Relaxed structures: CuSn with Pt on 2 of 10 Cu sites

The cell and atoms relaxed within their starting symmetry. The learned potential PET-MAD chose the sites of any additives.

The crystal (Cu8Pt2Sn10), relaxed in r2SCAN:
{"group": "C2/c", "cell": {"a": 16.139, "b": 7.136, "c": 6.578, "beta": 90.3}, "sites": [["Cu", "8f", 0.0496, 0.2501, 0.1014], ["Cu", "8f", 0.1461, 0.2496, 0.8079], ["Pt", "4d", 0.25, 0.25, 0.5], ["Sn", "4e", 0, 0.0809, 0.75], ["Sn", "8f", 0.0987, 0.4152, 0.4553], ["Sn", "8f", 0.2, 0.0872, 0.1476]]}
